Relaxed structures from a DFT study of Sn(NMe2)4 adsorbed on Ge(100)-(2×1), with one Cl on each dimer atom

They can include metastable forms and reference structures, such as a clean host or a free molecule. Learned potentials proposed many of the starting structures, and made any amorphous part.

A slab (C8Cl8Ge56H40N4Sn), relaxed in r2SCAN+rVV10 with the first 32 atoms held:
117
Lattice="11.3135 0 0 0 11.3135 0 0 0 35" pbc="T T F"
H 3.676 0.848 5.005
H 9.331 0.846 5
H 4.809 1.98 5.005
H 10.467 1.982 5
H 0.846 3.675 5
H 6.505 3.676 5.005
H 1.982 4.811 5
H 7.637 4.809 5.005
H 3.675 6.503 5
H 9.333 6.505 5.005
H 4.811 7.639 5
H 10.465 7.637 5.005
H 0.848 9.333 5.005
H 6.503 9.331 5
H 1.98 10.465 5.005
H 7.639 10.467 5
Ge 2.828 0 5.937
Ge 8.485 0 5.937
Ge 0 2.828 5.937
Ge 5.657 2.828 5.937
Ge 2.828 5.657 5.937
Ge 8.485 5.657 5.937
Ge 0 8.485 5.937
Ge 5.657 8.485 5.937
Ge 1.414 1.414 7.351
Ge 7.071 1.414 7.351
Ge 4.243 4.243 7.351
Ge 9.899 4.243 7.351
Ge 1.414 7.071 7.351
Ge 7.071 7.071 7.351
Ge 4.243 9.899 7.351
Ge 9.899 9.899 7.351
Ge 11.293 0.019 8.758
Ge 2.81 2.847 8.756
Ge 8.504 2.81 8.758
Ge 0.02 5.637 8.757
Ge 5.638 5.676 8.759
Ge 2.848 8.466 8.757
Ge 8.466 8.503 8.756
Ge 5.676 11.293 8.757
Ge 4.243 1.415 10.092
Ge 7.071 4.242 10.097
Ge 9.899 7.07 10.092
Ge 1.414 9.899 10.093
Ge 9.898 1.415 10.242
Ge 1.417 4.242 10.24
Ge 4.242 7.071 10.243
Ge 7.071 9.897 10.24
Ge 2.828 0.001 11.466
Ge 5.655 2.827 11.47
Ge 8.486 5.658 11.47
Ge 11.312 8.485 11.466
Ge 0.003 2.83 11.693
Ge 2.83 5.654 11.696
Ge 5.659 8.483 11.696
Ge 8.483 11.311 11.693
Ge 1.476 1.353 13.008
Ge 7.009 1.472 13.007
Ge 4.313 4.186 13.012
Ge 9.841 4.304 13.008
Ge 7.127 7 13.012
Ge 1.35 7.131 13.007
Ge 9.96 9.837 13.008
Ge 4.182 9.963 13.006
Ge 7.963 3.351 14.247
Ge 5.131 0.525 14.262
Ge 3.349 2.313 14.256
Ge 6.182 5.131 14.285
Ge 10.787 6.182 14.262
Ge 9 7.964 14.256
Ge 2.303 9.01 14.251
Ge 0.521 10.793 14.259
Cl 5.64 0.007 16.292
Cl 2.82 2.846 16.277
Cl 8.494 2.819 16.27
Cl 11.305 5.673 16.293
Cl 2.832 8.481 16.275
Cl 8.467 8.493 16.278
Cl 0.008 11.305 16.287
Cl 5.745 5.567 16.356
H 3.33 6.192 18.023
H 5.119 7.981 18.02
H 5.24 3.363 18.185
H 7.954 6.069 18.185
H 6.486 2.172 18.592
H 9.143 4.822 18.597
H 4.779 1.81 18.89
C 5.53 2.611 18.92
C 8.705 5.779 18.922
H 9.507 6.529 18.892
C 3.72 5.886 19.002
C 5.427 7.593 18.999
H 3.535 4.816 19.117
N 5.143 6.17 19.085
H 6.497 7.778 19.112
H 3.136 6.419 19.769
H 4.894 8.178 19.766
N 5.594 3.182 20.253
N 8.131 5.718 20.254
Sn 6.208 5.104 20.472
H 7.033 1.776 20.976
H 9.536 4.282 20.984
C 6.057 2.217 21.235
C 9.094 5.258 21.24
H 5.338 1.391 21.313
H 9.92 5.977 21.318
H 6.145 2.68 22.22
H 8.629 5.173 22.224
N 5.814 5.498 22.425
H 4.217 4.136 22.498
H 7.165 7.104 22.496
H 3.75 5.807 22.869
H 5.492 7.56 22.868
C 4.55 5.056 22.981
C 6.247 6.765 22.98
H 4.655 4.856 24.056
H 6.45 6.661 24.055

A slab (C8Cl8Ge56H40N4Sn), relaxed in r2SCAN+rVV10 with the first 32 atoms held:
117
Lattice="11.3135 0 0 0 11.3135 0 0 0 35" pbc="T T F"
H 3.676 0.848 5.005
H 9.331 0.846 5
H 4.809 1.98 5.005
H 10.467 1.982 5
H 0.846 3.675 5
H 6.505 3.676 5.005
H 1.982 4.811 5
H 7.637 4.809 5.005
H 3.675 6.503 5
H 9.333 6.505 5.005
H 4.811 7.639 5
H 10.465 7.637 5.005
H 0.848 9.333 5.005
H 6.503 9.331 5
H 1.98 10.465 5.005
H 7.639 10.467 5
Ge 2.828 0 5.937
Ge 8.485 0 5.937
Ge 0 2.828 5.937
Ge 5.657 2.828 5.937
Ge 2.828 5.657 5.937
Ge 8.485 5.657 5.937
Ge 0 8.485 5.937
Ge 5.657 8.485 5.937
Ge 1.414 1.414 7.351
Ge 7.071 1.414 7.351
Ge 4.243 4.243 7.351
Ge 9.899 4.243 7.351
Ge 1.414 7.071 7.351
Ge 7.071 7.071 7.351
Ge 4.243 9.899 7.351
Ge 9.899 9.899 7.351
Ge 11.294 0.019 8.757
Ge 2.809 2.848 8.756
Ge 8.505 2.808 8.758
Ge 0.019 5.638 8.757
Ge 5.639 5.675 8.757
Ge 2.848 8.465 8.758
Ge 8.466 8.504 8.757
Ge 5.676 11.294 8.757
Ge 4.243 1.415 10.093
Ge 7.071 4.242 10.094
Ge 9.899 7.07 10.094
Ge 1.415 9.9 10.093
Ge 9.9 1.412 10.242
Ge 1.414 4.242 10.241
Ge 4.244 7.069 10.242
Ge 7.071 9.899 10.241
Ge 2.83 -0.001 11.467
Ge 5.656 2.828 11.469
Ge 8.487 5.654 11.468
Ge 0.001 8.486 11.466
Ge 0.002 2.828 11.694
Ge 2.83 5.654 11.694
Ge 5.658 8.484 11.695
Ge 8.484 11.312 11.695
Ge 1.479 1.352 13.008
Ge 7.013 1.479 13.006
Ge 4.305 4.181 13.012
Ge 9.832 4.294 13.009
Ge 7.132 7.005 13.006
Ge 1.355 7.134 13.004
Ge 9.961 9.835 13.009
Ge 4.18 9.959 13.009
Ge 10.796 6.171 14.246
Ge 5.141 0.52 14.255
Ge 3.355 2.302 14.264
Ge 7.967 3.34 14.28
Ge 6.189 5.125 14.255
Ge 9.011 7.952 14.254
Ge 2.305 9.008 14.264
Ge 0.522 10.793 14.259
Cl 11.304 0.019 16.278
Cl 2.839 2.81 16.295
Cl 8.426 2.887 16.34
Cl 5.671 5.648 16.282
Cl 0.02 5.654 16.271
Cl 2.825 8.493 16.29
Cl 8.5 8.453 16.287
Cl 5.692 11.305 16.273
H 8.827 0.447 18.063
H 10.873 3.159 18.085
H 9.178 5.009 18.24
H 6.293 3.253 18.27
H 7.617 10.513 18.402
H 5.052 2.017 18.539
H 9.336 10.169 18.643
C 8.569 10.948 18.746
C 10.484 2.796 19.046
C 5.519 2.92 18.963
H 4.744 3.699 18.996
H 10.63 1.715 19.082
N 9.074 3.127 19.168
C 8.851 4.564 19.187
H 7.79 4.787 19.314
H 11.097 3.251 19.841
H 9.406 5.067 19.995
N 8.511 0.102 20.116
N 6.065 2.707 20.291
Sn 7.965 2.021 20.485
H 7.087 9.954 20.742
H 4.604 1.25 20.849
H 8.786 9.554 21.043
C 8.062 10.38 21.028
C 5.07 2.182 21.209
H 4.263 2.915 21.346
H 7.976 10.771 22.044
H 5.512 1.983 22.187
H 9.929 0.854 22.428
N 8.347 2.235 22.469
H 7.013 3.843 22.676
H 10.415 2.483 22.937
C 9.606 1.735 22.985
C 7.926 3.455 23.129
H 8.69 4.249 23.086
H 9.496 1.446 24.039
H 7.723 3.261 24.191

A slab (C8Cl8Ge56H40N4Sn), relaxed in r2SCAN+rVV10 with the first 32 atoms held:
117
Lattice="11.3135 0 0 0 11.3135 0 0 0 35" pbc="T T F"
H 3.676 0.848 5.005
H 9.331 0.846 5
H 4.809 1.98 5.005
H 10.467 1.982 5
H 0.846 3.675 5
H 6.505 3.676 5.005
H 1.982 4.811 5
H 7.637 4.809 5.005
H 3.675 6.503 5
H 9.333 6.505 5.005
H 4.811 7.639 5
H 10.465 7.637 5.005
H 0.848 9.333 5.005
H 6.503 9.331 5
H 1.98 10.465 5.005
H 7.639 10.467 5
Ge 2.828 0 5.937
Ge 8.485 0 5.937
Ge 0 2.828 5.937
Ge 5.657 2.828 5.937
Ge 2.828 5.657 5.937
Ge 8.485 5.657 5.937
Ge 0 8.485 5.937
Ge 5.657 8.485 5.937
Ge 1.414 1.414 7.351
Ge 7.071 1.414 7.351
Ge 4.243 4.243 7.351
Ge 9.899 4.243 7.351
Ge 1.414 7.071 7.351
Ge 7.071 7.071 7.351
Ge 4.243 9.899 7.351
Ge 9.899 9.899 7.351
Ge 11.293 0.019 8.757
Ge 2.809 2.848 8.758
Ge 8.504 2.809 8.757
Ge 0.019 5.638 8.758
Ge 5.637 5.677 8.757
Ge 2.847 8.466 8.757
Ge 8.466 8.504 8.759
Ge 5.676 11.294 8.758
Ge 4.242 1.415 10.094
Ge 7.071 4.243 10.093
Ge 9.9 7.071 10.097
Ge 1.414 9.899 10.093
Ge 9.899 1.415 10.241
Ge 1.414 4.243 10.243
Ge 4.242 7.072 10.241
Ge 7.071 9.899 10.243
Ge 2.828 -0.001 11.467
Ge 5.658 2.829 11.467
Ge 8.485 5.655 11.471
Ge 0.002 8.486 11.471
Ge 8.485 0.003 11.695
Ge 11.311 2.829 11.696
Ge 2.828 5.659 11.696
Ge 5.654 8.485 11.695
Ge 1.476 1.354 13.006
Ge 7.005 1.474 13.008
Ge 4.304 4.181 13.007
Ge 9.836 4.304 13.015
Ge 7.13 7.008 13.009
Ge 1.353 7.134 13.016
Ge 9.962 9.84 13.009
Ge 4.183 9.965 13.009
Ge 5.14 0.517 14.274
Ge 3.356 2.301 14.251
Ge 7.959 3.346 14.262
Ge 6.178 5.132 14.262
Ge 10.788 6.182 14.267
Ge 9.004 7.966 14.257
Ge 2.31 9.011 14.262
Ge 0.525 10.793 14.261
Cl 5.606 0.058 16.329
Cl 2.822 2.838 16.272
Cl 8.463 2.816 16.29
Cl 5.664 5.646 16.291
Cl 11.3 5.67 16.295
Cl 2.84 8.511 16.291
Cl 8.467 8.5 16.276
Cl 0.013 11.309 16.289
H 7.952 0.35 18.168
H 5.225 2.276 18.237
H 5.291 9.069 18.189
H 3.426 0.518 18.26
H 6.5 7.797 18.441
H 9.206 10.439 18.426
C 8.768 0.052 18.83
H 9.544 0.828 18.773
H 4.796 7.487 18.807
C 5.584 8.252 18.851
C 3.848 0.174 19.212
N 5.277 0.436 19.248
C 5.572 1.858 19.19
H 6.647 2.033 19.263
H 3.65 10.417 19.301
H 3.303 0.691 20.019
H 5.078 2.426 19.995
N 5.749 8.72 20.214
N 8.305 11.221 20.196
Sn 6.396 10.618 20.528
H 7.176 7.222 20.744
H 9.778 9.769 20.728
H 10.169 0.134 21.132
C 6.234 7.675 21.096
C 9.346 10.722 21.075
H 5.493 6.867 21.164
H 6.401 8.063 22.102
H 8.961 10.572 22.085
N 6.16 10.878 22.53
H 7.54 1.147 22.605
H 4.547 9.535 22.636
C 6.649 0.792 23.127
H 5.902 1.602 23.11
C 4.927 10.423 23.144
H 4.135 11.189 23.128
H 6.918 0.622 24.178
H 5.102 10.162 24.197

A slab (C8Cl8Ge56H40N4Sn), relaxed in r2SCAN+rVV10 with the first 32 atoms held:
117
Lattice="11.3135 0 0 0 11.3135 0 0 0 35" pbc="T T F"
H 3.676 0.848 5.005
H 9.331 0.846 5
H 4.809 1.98 5.005
H 10.467 1.982 5
H 0.846 3.675 5
H 6.505 3.676 5.005
H 1.982 4.811 5
H 7.637 4.809 5.005
H 3.675 6.503 5
H 9.333 6.505 5.005
H 4.811 7.639 5
H 10.465 7.637 5.005
H 0.848 9.333 5.005
H 6.503 9.331 5
H 1.98 10.465 5.005
H 7.639 10.467 5
Ge 2.828 0 5.937
Ge 8.485 0 5.937
Ge 0 2.828 5.937
Ge 5.657 2.828 5.937
Ge 2.828 5.657 5.937
Ge 8.485 5.657 5.937
Ge 0 8.485 5.937
Ge 5.657 8.485 5.937
Ge 1.414 1.414 7.351
Ge 7.071 1.414 7.351
Ge 4.243 4.243 7.351
Ge 9.899 4.243 7.351
Ge 1.414 7.071 7.351
Ge 7.071 7.071 7.351
Ge 4.243 9.899 7.351
Ge 9.899 9.899 7.351
Ge 11.294 0.018 8.758
Ge 2.81 2.847 8.757
Ge 8.504 2.81 8.757
Ge 0.02 5.637 8.758
Ge 5.635 5.678 8.757
Ge 2.846 8.466 8.757
Ge 8.467 8.504 8.757
Ge 5.676 11.294 8.759
Ge 4.241 1.414 10.096
Ge 7.068 4.244 10.09
Ge 9.901 7.072 10.095
Ge 1.414 9.898 10.096
Ge 9.9 1.415 10.241
Ge 1.415 4.24 10.243
Ge 4.238 7.071 10.243
Ge 7.073 9.899 10.242
Ge 2.826 0 11.472
Ge 5.654 2.833 11.466
Ge 8.482 5.658 11.462
Ge 0.001 8.484 11.474
Ge 8.489 0.001 11.694
Ge 0.001 2.825 11.698
Ge 2.825 5.655 11.699
Ge 5.655 8.486 11.691
Ge 1.473 1.345 13.02
Ge 7.011 1.479 13
Ge 4.307 4.186 13.013
Ge 9.832 4.304 13
Ge 7.124 7.004 13.001
Ge 1.35 7.13 13.018
Ge 9.967 9.842 13.014
Ge 4.179 9.959 13.007
Ge 5.137 0.526 14.249
Ge 7.955 3.357 14.25
Ge 8.991 7.971 14.247
Ge 3.353 2.307 14.256
Ge 6.175 5.142 14.277
Ge 10.767 6.186 14.252
Ge 2.326 8.989 14.278
Ge 0.535 10.775 14.282
Cl 5.66 0.033 16.279
Cl 2.845 2.822 16.287
Cl 8.491 2.819 16.269
Cl 5.745 5.627 16.331
Cl 11.208 5.673 16.3
Cl 2.922 8.401 16.265
Cl 8.461 8.495 16.272
Cl 0.016 11.287 16.31
H 2.214 5.816 17.749
H 8.071 5.477 18.126
H 3.697 5.012 18.248
H 5.005 9.107 18.338
H 6.435 3.563 18.497
H 6.743 9.404 18.539
C 2.862 5.613 18.609
H 1.582 7.952 18.836
H 7.745 7.007 18.945
C 5.762 9.458 19.042
C 7.689 5.922 19.054
N 3.342 6.864 19.169
H 5.564 10.521 19.245
H 2.28 5.011 19.327
N 6.322 5.504 19.292
C 6.189 4.069 19.441
H 5.167 3.796 19.711
C 2.259 7.697 19.661
H 8.371 5.623 19.867
H 2.652 8.631 20.071
H 6.858 3.661 20.215
Sn 5.06 6.781 20.242
N 5.712 8.694 20.268
H 1.65 7.204 20.437
H 7.748 8.983 20.845
C 6.719 9.087 21.229
H 6.585 10.139 21.514
H 6.663 5.088 22.125
N 4.808 6.068 22.131
H 6.636 8.487 22.139
H 3.022 7.119 22.465
C 5.955 5.527 22.831
C 3.876 6.729 23.021
H 6.496 6.282 23.426
H 5.641 4.734 23.523
H 4.328 7.566 23.578
H 3.49 6.017 23.763

A slab (C8Cl8Ge56H40N4Sn), relaxed in r2SCAN+rVV10 with the first 32 atoms held:
117
Lattice="11.3135 0 0 0 11.3135 0 0 0 35" pbc="T T F"
H 3.676 0.848 5.005
H 9.331 0.846 5
H 4.809 1.98 5.005
H 10.467 1.982 5
H 0.846 3.675 5
H 6.505 3.676 5.005
H 1.982 4.811 5
H 7.637 4.809 5.005
H 3.675 6.503 5
H 9.333 6.505 5.005
H 4.811 7.639 5
H 10.465 7.637 5.005
H 0.848 9.333 5.005
H 6.503 9.331 5
H 1.98 10.465 5.005
H 7.639 10.467 5
Ge 2.828 0 5.937
Ge 8.485 0 5.937
Ge 0 2.828 5.937
Ge 5.657 2.828 5.937
Ge 2.828 5.657 5.937
Ge 8.485 5.657 5.937
Ge 0 8.485 5.937
Ge 5.657 8.485 5.937
Ge 1.414 1.414 7.351
Ge 7.071 1.414 7.351
Ge 4.243 4.243 7.351
Ge 9.899 4.243 7.351
Ge 1.414 7.071 7.351
Ge 7.071 7.071 7.351
Ge 4.243 9.899 7.351
Ge 9.899 9.899 7.351
Ge 11.297 0.017 8.756
Ge 2.814 2.845 8.757
Ge 8.499 2.812 8.757
Ge 0.022 5.638 8.755
Ge 5.636 5.679 8.758
Ge 2.851 8.461 8.758
Ge 8.465 8.504 8.756
Ge 5.674 11.294 8.762
Ge 4.25 1.421 10.104
Ge 7.065 4.245 10.096
Ge 9.903 7.074 10.089
Ge 1.419 9.896 10.091
Ge 9.897 1.412 10.232
Ge 1.431 4.254 10.235
Ge 7.06 9.884 10.244
Ge 4.241 7.067 10.251
Ge 5.642 2.855 11.487
Ge 8.485 5.665 11.457
Ge 0.003 8.485 11.468
Ge 2.838 11.302 11.467
Ge 0.011 2.834 11.661
Ge 2.848 5.646 11.718
Ge 5.66 8.462 11.72
Ge 8.477 11.304 11.675
Ge 1.475 1.361 12.975
Ge 7.014 1.475 12.979
Ge 9.857 4.309 12.965
Ge 7.138 6.972 13.036
Ge 1.363 7.139 13.014
Ge 9.945 9.834 12.995
Ge 4.184 9.955 13.034
Ge 4.354 4.224 13.081
Ge 5.136 0.548 14.241
Ge 3.337 2.314 14.227
Ge 8.035 3.303 14.229
Ge 10.798 6.176 14.244
Ge 0.486 10.826 14.225
Ge 9.01 7.958 14.262
Ge 2.261 9.054 14.262
Ge 6.297 5.104 14.387
H 5.515 7.554 15.705
Cl 8.802 2.661 16.15
N 6.106 5.575 16.138
Cl 5.701 0.106 16.279
Cl 2.702 2.716 16.258
Cl 0.06 5.636 16.255
H 4.197 6.498 16.282
Cl 8.486 8.46 16.294
Cl 11.285 11.288 16.264
C 5.265 6.735 16.386
Cl 2.607 8.726 16.373
H 6.391 3.603 16.845
H 4.768 4.262 17.145
C 5.836 4.507 17.097
H 5.425 7.093 17.409
H 6.155 4.835 18.093
H 9.615 6.602 18.348
H 6.211 9.273 18.411
H 4.508 9.744 18.359
H 8.366 5.513 18.959
H 9.615 8.945 19.036
C 5.331 9.47 19.028
C 8.984 6.377 19.215
N 8.149 7.532 19.509
H 4.071 5.611 19.697
H 5.539 10.343 19.667
N 4.963 8.279 19.779
H 4.49 3.906 19.92
C 8.941 8.699 19.866
H 9.649 6.099 20.047
H 2.941 8.775 19.984
H 8.298 9.564 20.041
C 4.579 4.908 20.361
N 5.985 5.256 20.486
Sn 6.475 7.214 20.593
C 3.796 8.508 20.618
H 9.556 8.547 20.765
H 6.653 3.329 20.956
H 3.532 7.603 21.17
H 4.048 4.889 21.325
H 3.939 9.318 21.347
C 6.704 4.346 21.364
H 7.757 4.626 21.43
H 6.297 4.319 22.385
Cl 6.823 7.864 22.854

A slab (C8Cl8Ge56H40N4Sn), relaxed in r2SCAN+rVV10 with the first 32 atoms held:
117
Lattice="11.3135 0 0 0 11.3135 0 0 0 35" pbc="T T F"
H 3.676 0.848 5.005
H 9.331 0.846 5
H 4.809 1.98 5.005
H 10.467 1.982 5
H 0.846 3.675 5
H 6.505 3.676 5.005
H 1.982 4.811 5
H 7.637 4.809 5.005
H 3.675 6.503 5
H 9.333 6.505 5.005
H 4.811 7.639 5
H 10.465 7.637 5.005
H 0.848 9.333 5.005
H 6.503 9.331 5
H 1.98 10.465 5.005
H 7.639 10.467 5
Ge 2.828 0 5.937
Ge 8.485 0 5.937
Ge 0 2.828 5.937
Ge 5.657 2.828 5.937
Ge 2.828 5.657 5.937
Ge 8.485 5.657 5.937
Ge 0 8.485 5.937
Ge 5.657 8.485 5.937
Ge 1.414 1.414 7.351
Ge 7.071 1.414 7.351
Ge 4.243 4.243 7.351
Ge 9.899 4.243 7.351
Ge 1.414 7.071 7.351
Ge 7.071 7.071 7.351
Ge 4.243 9.899 7.351
Ge 9.899 9.899 7.351
Ge 11.296 0.017 8.758
Ge 2.81 2.847 8.755
Ge 8.502 2.812 8.755
Ge 0.019 5.64 8.761
Ge 5.636 5.678 8.759
Ge 2.849 8.465 8.759
Ge 8.467 8.501 8.757
Ge 5.676 11.29 8.756
Ge 4.238 1.406 10.088
Ge 7.07 4.245 10.094
Ge 9.893 7.067 10.101
Ge 1.415 9.895 10.097
Ge 9.898 1.416 10.234
Ge 1.43 4.254 10.24
Ge 4.247 7.077 10.249
Ge 7.06 9.883 10.239
Ge 5.649 2.824 11.453
Ge 8.462 5.672 11.48
Ge 0.004 8.478 11.474
Ge 2.831 11.306 11.473
Ge 0.008 2.838 11.671
Ge 2.849 5.659 11.713
Ge 5.665 8.468 11.723
Ge 8.478 11.302 11.668
Ge 1.477 1.372 12.989
Ge 7 1.456 12.971
Ge 4.347 4.185 13.02
Ge 9.848 4.312 12.975
Ge 1.359 7.134 13.032
Ge 9.948 9.84 12.992
Ge 4.181 9.957 13.03
Ge 7.095 6.959 13.073
Ge 3.352 2.317 14.241
Ge 8.021 3.284 14.211
Ge 8.995 7.966 14.237
Ge 0.494 10.828 14.227
Ge 5.13 0.533 14.263
Ge 10.779 6.182 14.258
Ge 2.263 9.053 14.265
Ge 6.215 5.013 14.377
H 3.741 5.847 15.534
Cl 8.729 2.532 16.117
N 5.654 5.17 16.105
Cl 5.585 0.087 16.323
Cl 2.786 2.816 16.267
Cl 11.266 5.649 16.295
C 4.506 6.041 16.294
H 4.779 7.103 16.262
Cl 8.491 8.524 16.27
Cl 0.024 11.31 16.275
Cl 2.592 8.717 16.374
H 7.518 4.712 16.977
C 6.648 5.339 17.161
H 4.053 5.844 17.271
H 6.97 6.381 17.267
H 8.668 11.049 17.688
H 6.199 5.029 18.11
H 3.321 0.736 18.411
H 7.549 0.931 18.355
C 8.414 0.311 18.589
H 9.262 0.977 18.803
Cl 5.499 8.276 18.914
H 3.525 10.357 18.856
H 5.046 2.385 19.136
C 3.666 0.065 19.208
H 9.545 9.258 19.211
N 5.066 0.323 19.487
N 8.152 10.783 19.741
C 5.311 1.679 19.936
H 3.02 0.228 20.085
C 9.264 9.902 20.057
Sn 6.285 10.152 20.115
H 6.366 1.828 20.176
H 10.145 10.501 20.321
H 4.718 1.949 20.824
H 9.018 9.266 20.909
H 4.962 7.941 21.751
N 6.415 9.432 22.009
C 5.347 8.6 22.529
H 7.738 10.96 22.581
H 4.506 9.18 22.942
C 6.949 10.339 23.01
H 5.736 7.97 23.339
H 6.186 11.003 23.449
H 7.387 9.761 23.833

The free adsorbate (C8H24N4Sn), relaxed in r2SCAN+rVV10:
37
C8H24N4Sn
Sn 0.003 -0.003 -0.004
C -0.109 -2.921 0.686
N -0.57 -1.935 -0.274
C -0.583 -2.459 -1.627
H 0.883 -3.333 0.436
H -0.809 -3.766 0.726
H -0.049 -2.487 1.686
H -0.874 -1.684 -2.339
H -1.308 -3.28 -1.708
H 0.395 -2.859 -1.943
C -0.735 2.436 -1.583
N -1.021 1.021 -1.431
C -2.436 0.734 -1.585
H 0.322 2.638 -1.403
H -1.322 3.07 -0.898
H -0.971 2.761 -2.605
H -2.636 -0.324 -1.405
H -3.07 1.32 -0.899
H -2.76 0.97 -2.607
C 2.92 0.109 0.687
N 1.935 0.572 -0.273
C 2.46 0.586 -1.626
H 3.765 0.81 0.728
H 2.486 0.049 1.687
H 3.332 -0.882 0.437
H 3.28 1.311 -1.705
H 1.685 0.877 -2.337
H 2.86 -0.392 -1.942
C -1.609 -0.094 2.523
N -0.338 0.337 1.971
C 0.092 1.608 2.524
H -1.941 -1.019 2.049
H -2.407 0.656 2.4
H -1.508 -0.284 3.6
H 1.018 1.941 2.051
H 0.282 1.506 3.601
H -0.658 2.406 2.402
